Relaxed structures from a DFT study of S at the coincidence interface of Rh(111) with Si-terminated 3C-SiC(111)

They can include metastable forms and reference structures, such as a clean host or a free molecule. Learned potentials proposed many of the starting structures, and made any amorphous part.

A slab (C36Rh84SSi36, net moment 8.6 μB), relaxed in r2SCAN with the first 30 atoms held:
157
Lattice="8.0618 4.6545 0 -8.0618 4.6545 0 0 0 36.14" pbc="T T F"
Si -5.377 3.107 14.035
Si -0.003 3.106 14.035
Si 5.372 3.107 14.035
Si -2.696 4.651 14.035
Si 2.679 4.651 14.035
Si 8.054 4.651 14.035
Si -5.374 6.2 14.035
Si 0 6.201 14.035
Si 5.375 6.201 14.035
C -4.483 4.653 14.525
C 0.892 4.653 14.525
C 6.267 4.653 14.525
C 0.892 1.55 14.658
C -1.795 3.102 14.677
C 3.579 3.101 14.677
C -1.795 6.204 14.658
C 3.579 6.204 14.658
C 0.892 7.756 14.677
Rh -3.145 2.312 16.517
Rh -0.436 2.327 16.517
Rh 2.23 2.311 16.517
Rh -7.179 4.664 16.517
Rh -1.804 4.665 16.517
Rh 3.57 4.665 16.517
Rh -3.123 6.982 16.517
Rh -0.457 6.966 16.517
Rh 2.251 6.982 16.517
Rh -4.483 4.653 16.585
Rh 0.892 4.653 16.585
Rh 6.267 4.653 16.585
Si 2.683 1.55 6.496
Si -0.004 3.1 6.496
Si 5.37 3.101 6.496
Si -2.69 4.653 6.496
Si 2.685 4.653 6.496
Si 8.059 4.653 6.496
Si -0.004 6.205 6.496
Si 5.37 6.205 6.496
Si 2.683 7.755 6.496
C 0.892 1.55 7.093
C -1.795 3.101 7.094
C 3.579 3.101 7.094
C -4.482 4.653 7.089
C 0.892 4.653 7.089
C 6.267 4.653 7.089
C -1.795 6.204 7.093
C 3.579 6.204 7.093
C 0.892 7.756 7.094
Si 0.892 1.55 9.001
Si -1.795 3.101 9.002
Si 3.579 3.101 9.002
Si -4.482 4.653 8.996
Si 0.892 4.653 8.996
Si 6.267 4.653 8.996
Si -1.795 6.204 9.001
Si 3.579 6.204 9.001
Si 0.892 7.756 9.002
C -0.901 1.547 9.61
C -3.588 3.104 9.61
C 1.786 3.103 9.61
C -6.271 4.653 9.61
C -0.897 4.653 9.61
C 4.478 4.653 9.61
C -3.588 6.202 9.61
C 1.787 6.202 9.61
C -0.901 7.758 9.61
Si -0.9 1.547 11.513
Si -3.588 3.103 11.512
Si 1.786 3.103 11.513
Si -6.271 4.653 11.513
Si -0.897 4.653 11.513
Si 4.478 4.653 11.513
Si -3.588 6.202 11.513
Si 1.787 6.202 11.513
Si -0.901 7.758 11.513
C -2.696 1.56 12.121
C 2.679 1.56 12.121
C -0.01 3.092 12.121
C -8.054 4.652 12.121
C -2.68 4.652 12.121
C 2.695 4.652 12.121
C -0.008 6.214 12.121
C -2.697 7.746 12.121
C 2.677 7.746 12.121
Rh 0.891 1.549 18.669
Rh -1.798 1.563 18.735
Rh -5.836 3.868 18.736
Rh -3.126 3.873 18.736
Rh -0.461 3.867 18.736
Rh 2.248 3.872 18.736
Rh 4.914 3.868 18.736
Rh -4.487 6.217 18.736
Rh -1.796 6.204 18.671
Rh 0.888 6.217 18.737
Rh 3.578 6.203 18.67
Rh -0.438 8.528 18.735
Rh -0.452 0.774 20.902
Rh -4.483 3.098 20.903
Rh -1.795 3.101 20.934
Rh 0.891 3.1 20.905
Rh 3.579 3.101 20.932
Rh -5.828 5.427 20.905
Rh -3.139 5.428 20.901
Rh -0.454 5.428 20.903
Rh 2.235 5.428 20.901
Rh 4.919 5.427 20.904
Rh -1.797 7.753 20.904
Rh 0.892 7.755 20.934
Rh -3.139 2.323 23.105
Rh -0.452 2.321 23.108
Rh 2.23 2.323 23.105
Rh -7.171 4.654 23.108
Rh -4.484 4.651 23.111
Rh -1.794 4.653 23.108
Rh 0.89 4.651 23.111
Rh 3.58 4.652 23.108
Rh 6.267 4.652 23.11
Rh -3.14 6.977 23.108
Rh -0.455 6.983 23.105
Rh 2.236 6.977 23.108
Rh -1.802 1.55 25.316
Rh 0.895 1.551 25.311
Rh -5.83 3.877 25.32
Rh -3.147 3.879 25.308
Rh -0.454 3.874 25.32
Rh 2.238 3.878 25.307
Rh 4.922 3.877 25.32
Rh -4.479 6.205 25.307
Rh -1.798 6.196 25.302
Rh 0.891 6.195 25.307
Rh 3.571 6.206 25.302
Rh -0.455 8.524 25.316
Rh -0.453 0.772 27.472
Rh -4.484 3.1 27.485
Rh -1.794 3.091 27.496
Rh 0.888 3.09 27.498
Rh 3.578 3.1 27.486
Rh -5.837 5.431 27.497
Rh -3.14 5.428 27.49
Rh -0.453 5.428 27.485
Rh 2.235 5.426 27.49
Rh 4.931 5.43 27.496
Rh -1.79 7.761 27.496
Rh 0.885 7.761 27.496
Rh -3.174 2.339 29.634
Rh 2.261 2.339 29.635
Rh -4.478 4.655 29.643
Rh -1.808 4.655 29.642
Rh 0.897 4.655 29.643
Rh 3.567 4.656 29.644
Rh -0.457 6.941 29.634
Rh -3.141 6.967 29.644
Rh 2.233 6.967 29.642
Rh -0.457 2.382 29.727
Rh -7.123 4.619 29.727
Rh 6.215 4.623 29.724
S -0.455 0.771 31.287

A slab (C36Rh83SSi36, net moment 8.6 μB), relaxed in r2SCAN with the first 30 atoms held:
156
Lattice="8.0618 4.6545 0 -8.0618 4.6545 0 0 0 36.14" pbc="T T F"
Si -5.377 3.107 14.035
Si -0.003 3.106 14.035
Si 5.372 3.107 14.035
Si -2.696 4.651 14.035
Si 2.679 4.651 14.035
Si 8.054 4.651 14.035
Si -5.374 6.2 14.035
Si 0 6.201 14.035
Si 5.375 6.201 14.035
C -4.483 4.653 14.525
C 0.892 4.653 14.525
C 6.267 4.653 14.525
C 0.892 1.55 14.658
C -1.795 3.102 14.677
C 3.579 3.101 14.677
C -1.795 6.204 14.658
C 3.579 6.204 14.658
C 0.892 7.756 14.677
Rh -3.145 2.312 16.517
Rh -0.436 2.327 16.517
Rh 2.23 2.311 16.517
Rh -7.179 4.664 16.517
Rh -1.804 4.665 16.517
Rh 3.57 4.665 16.517
Rh -3.123 6.982 16.517
Rh -0.457 6.966 16.517
Rh 2.251 6.982 16.517
Rh -4.483 4.653 16.585
Rh 0.892 4.653 16.585
Rh 6.267 4.653 16.585
Si 2.683 1.55 6.496
Si -0.004 3.1 6.496
Si 5.371 3.1 6.496
Si -2.69 4.652 6.496
Si 2.685 4.652 6.496
Si 8.059 4.653 6.496
Si -0.004 6.205 6.496
Si 5.371 6.205 6.496
Si 2.683 7.755 6.496
C 0.892 1.55 7.093
C -1.795 3.101 7.094
C 3.58 3.101 7.094
C -4.482 4.653 7.089
C 0.892 4.653 7.089
C 6.267 4.653 7.089
C -1.795 6.204 7.093
C 3.58 6.204 7.093
C 0.892 7.755 7.094
Si 0.892 1.55 9.001
Si -1.795 3.101 9.002
Si 3.58 3.101 9.002
Si -4.482 4.653 8.996
Si 0.892 4.653 8.996
Si 6.267 4.653 8.996
Si -1.795 6.204 9.001
Si 3.58 6.204 9.001
Si 0.892 7.756 9.002
C -0.9 1.547 9.61
C -3.588 3.104 9.61
C 1.786 3.103 9.61
C -6.271 4.653 9.61
C -0.896 4.653 9.61
C 4.478 4.653 9.61
C -3.587 6.201 9.61
C 1.787 6.201 9.61
C -0.901 7.758 9.61
Si -0.9 1.547 11.513
Si -3.588 3.103 11.512
Si 1.787 3.103 11.513
Si -6.271 4.653 11.512
Si -0.896 4.653 11.513
Si 4.478 4.653 11.513
Si -3.588 6.202 11.513
Si 1.787 6.202 11.513
Si -0.901 7.758 11.512
C -2.695 1.56 12.121
C 2.679 1.56 12.121
C -0.01 3.092 12.121
C -8.054 4.652 12.121
C -2.679 4.652 12.121
C 2.695 4.652 12.121
C -0.008 6.214 12.121
C -2.697 7.747 12.121
C 2.677 7.746 12.121
Rh 0.889 1.549 18.67
Rh -1.801 1.563 18.736
Rh -5.837 3.868 18.734
Rh -3.126 3.871 18.737
Rh -0.464 3.868 18.736
Rh 2.247 3.874 18.737
Rh 4.913 3.867 18.736
Rh -4.489 6.217 18.734
Rh -1.797 6.204 18.671
Rh 0.887 6.216 18.737
Rh 3.577 6.203 18.671
Rh -0.441 8.526 18.737
Rh -0.454 0.772 20.899
Rh -4.485 3.099 20.897
Rh -1.793 3.097 20.943
Rh 0.89 3.099 20.899
Rh 3.575 3.103 20.93
Rh -5.832 5.428 20.905
Rh -3.142 5.427 20.896
Rh -0.457 5.427 20.903
Rh 2.234 5.434 20.913
Rh 4.918 5.427 20.902
Rh -1.803 7.748 20.914
Rh 0.886 7.754 20.93
Rh -3.148 2.326 23.106
Rh -0.456 2.321 23.105
Rh 2.229 2.322 23.105
Rh 0.887 4.647 23.109
Rh -7.171 4.654 23.106
Rh -4.49 4.653 23.105
Rh -1.801 4.653 23.106
Rh 3.579 4.653 23.111
Rh 6.265 4.654 23.109
Rh -3.141 6.977 23.102
Rh -0.458 6.976 23.111
Rh 2.231 6.974 23.103
Rh 0.895 1.544 25.311
Rh -1.801 1.551 25.316
Rh -5.838 3.885 25.295
Rh -3.157 3.882 25.309
Rh -0.462 3.875 25.314
Rh 2.227 3.861 25.317
Rh 4.927 3.871 25.315
Rh -4.499 6.202 25.296
Rh -1.797 6.206 25.309
Rh 0.895 6.195 25.317
Rh 3.573 6.196 25.31
Rh -0.448 8.538 25.317
Rh -0.439 0.783 27.465
Rh -4.514 3.126 27.484
Rh -1.807 3.104 27.491
Rh 0.884 3.082 27.465
Rh 3.577 3.101 27.472
Rh -3.183 5.434 27.484
Rh -0.451 5.428 27.487
Rh 2.252 5.424 27.498
Rh 4.921 5.421 27.486
Rh -1.788 7.737 27.497
Rh 0.887 7.751 27.474
S -5.444 5.186 28.256
Rh -0.434 2.307 29.621
Rh 2.24 2.336 29.644
Rh 3.594 4.643 29.643
Rh 6.262 4.635 29.629
Rh 0.898 4.657 29.633
Rh -0.446 6.958 29.644
Rh -3.096 2.297 29.655
Rh -7.184 4.629 29.658
Rh -1.756 4.618 29.656
Rh 2.237 6.945 29.662
Rh -3.117 6.984 29.659
Rh -4.37 4.582 30.024

A slab (C36Rh84SSi36, net moment 8.6 μB), relaxed in r2SCAN with the first 30 atoms held:
157
Lattice="8.0618 4.6545 0 -8.0618 4.6545 0 0 0 36.14" pbc="T T F"
Si -5.377 3.107 14.035
Si -0.003 3.106 14.035
Si 5.372 3.107 14.035
Si -2.696 4.651 14.035
Si 2.679 4.651 14.035
Si 8.054 4.651 14.035
Si -5.374 6.2 14.035
Si 0 6.201 14.035
Si 5.375 6.201 14.035
C -4.483 4.653 14.525
C 0.892 4.653 14.525
C 6.267 4.653 14.525
C 0.892 1.55 14.658
C -1.795 3.102 14.677
C 3.579 3.101 14.677
C -1.795 6.204 14.658
C 3.579 6.204 14.658
C 0.892 7.756 14.677
Rh -3.145 2.312 16.517
Rh -0.436 2.327 16.517
Rh 2.23 2.311 16.517
Rh -7.179 4.664 16.517
Rh -1.804 4.665 16.517
Rh 3.57 4.665 16.517
Rh -3.123 6.982 16.517
Rh -0.457 6.966 16.517
Rh 2.251 6.982 16.517
Rh -4.483 4.653 16.585
Rh 0.892 4.653 16.585
Rh 6.267 4.653 16.585
Si 2.683 1.55 6.496
Si -0.004 3.1 6.496
Si 5.37 3.1 6.496
Si -2.69 4.652 6.496
Si 2.685 4.652 6.496
Si 8.059 4.652 6.496
Si -0.004 6.205 6.496
Si 5.371 6.205 6.496
Si 2.683 7.755 6.496
C 0.892 1.55 7.093
C -1.795 3.101 7.094
C 3.579 3.101 7.094
C -4.482 4.653 7.089
C 0.892 4.653 7.089
C 6.267 4.653 7.089
C -1.795 6.204 7.093
C 3.579 6.204 7.093
C 0.892 7.755 7.094
Si 0.892 1.55 9.001
Si -1.795 3.101 9.002
Si 3.579 3.101 9.002
Si -4.482 4.653 8.996
Si 0.892 4.653 8.996
Si 6.267 4.653 8.996
Si -1.795 6.204 9.001
Si 3.579 6.204 9.001
Si 0.892 7.755 9.002
C -0.901 1.547 9.61
C -3.588 3.103 9.61
C 1.786 3.103 9.61
C -6.271 4.653 9.61
C -0.896 4.653 9.61
C 4.478 4.653 9.61
C -3.588 6.201 9.61
C 1.787 6.201 9.61
C -0.901 7.758 9.61
Si -0.9 1.547 11.513
Si -3.588 3.103 11.512
Si 1.786 3.103 11.513
Si -6.271 4.653 11.512
Si -0.897 4.653 11.513
Si 4.478 4.653 11.513
Si -3.588 6.202 11.513
Si 1.787 6.202 11.513
Si -0.901 7.758 11.513
C -2.696 1.56 12.121
C 2.679 1.56 12.121
C -0.01 3.092 12.121
C -8.054 4.652 12.121
C -2.68 4.651 12.121
C 2.695 4.652 12.121
C -0.008 6.214 12.121
C -2.697 7.746 12.121
C 2.677 7.746 12.121
Rh 0.892 1.549 18.666
Rh -1.797 1.563 18.737
Rh -5.835 3.869 18.737
Rh -3.125 3.873 18.735
Rh -0.459 3.866 18.736
Rh 2.248 3.872 18.737
Rh 4.914 3.868 18.734
Rh -4.487 6.217 18.737
Rh -1.795 6.204 18.671
Rh 0.889 6.218 18.735
Rh 3.579 6.204 18.671
Rh -0.437 8.529 18.737
Rh -0.451 0.774 20.908
Rh -4.481 3.099 20.901
Rh -1.793 3.101 20.932
Rh 0.893 3.101 20.909
Rh 3.58 3.101 20.932
Rh -5.825 5.427 20.909
Rh -3.137 5.429 20.901
Rh -0.452 5.429 20.901
Rh 2.237 5.43 20.901
Rh 4.921 5.428 20.902
Rh -1.795 7.754 20.901
Rh 0.893 7.757 20.932
Rh -3.136 2.324 23.105
Rh -0.448 2.323 23.111
Rh 2.234 2.325 23.11
Rh -7.166 4.656 23.112
Rh -4.48 4.652 23.111
Rh -1.789 4.653 23.105
Rh 0.894 4.653 23.111
Rh 3.579 4.653 23.105
Rh 6.268 4.652 23.111
Rh -3.139 6.975 23.105
Rh -0.453 6.984 23.105
Rh 2.238 6.981 23.105
Rh 0.894 1.55 25.318
Rh -1.795 1.553 25.32
Rh -5.827 3.874 25.321
Rh -3.151 3.884 25.293
Rh -0.454 3.877 25.321
Rh 2.241 3.876 25.32
Rh 4.938 3.885 25.293
Rh -4.479 6.207 25.32
Rh -1.793 6.204 25.307
Rh 0.895 6.188 25.293
Rh 3.581 6.204 25.307
Rh -0.448 8.527 25.32
Rh -0.444 0.776 27.497
Rh -4.477 3.104 27.487
Rh -1.79 3.1 27.49
Rh 0.895 3.097 27.498
Rh 3.579 3.1 27.49
Rh -5.827 5.432 27.498
Rh -3.136 5.426 27.487
Rh -0.445 5.43 27.487
Rh 2.236 5.429 27.487
Rh 4.927 5.426 27.487
Rh -1.795 7.758 27.487
Rh 0.895 7.758 27.489
Rh -3.137 2.319 29.637
Rh -4.44 4.628 29.643
Rh 6.225 4.627 29.644
Rh -1.791 4.655 29.636
Rh 0.893 4.7 29.643
Rh 3.575 4.654 29.637
Rh -3.138 6.973 29.637
Rh -0.455 6.982 29.637
Rh 2.241 6.981 29.636
Rh -0.485 2.345 29.73
Rh 2.27 2.343 29.73
Rh -7.169 4.611 29.73
S 0.891 1.547 31.315
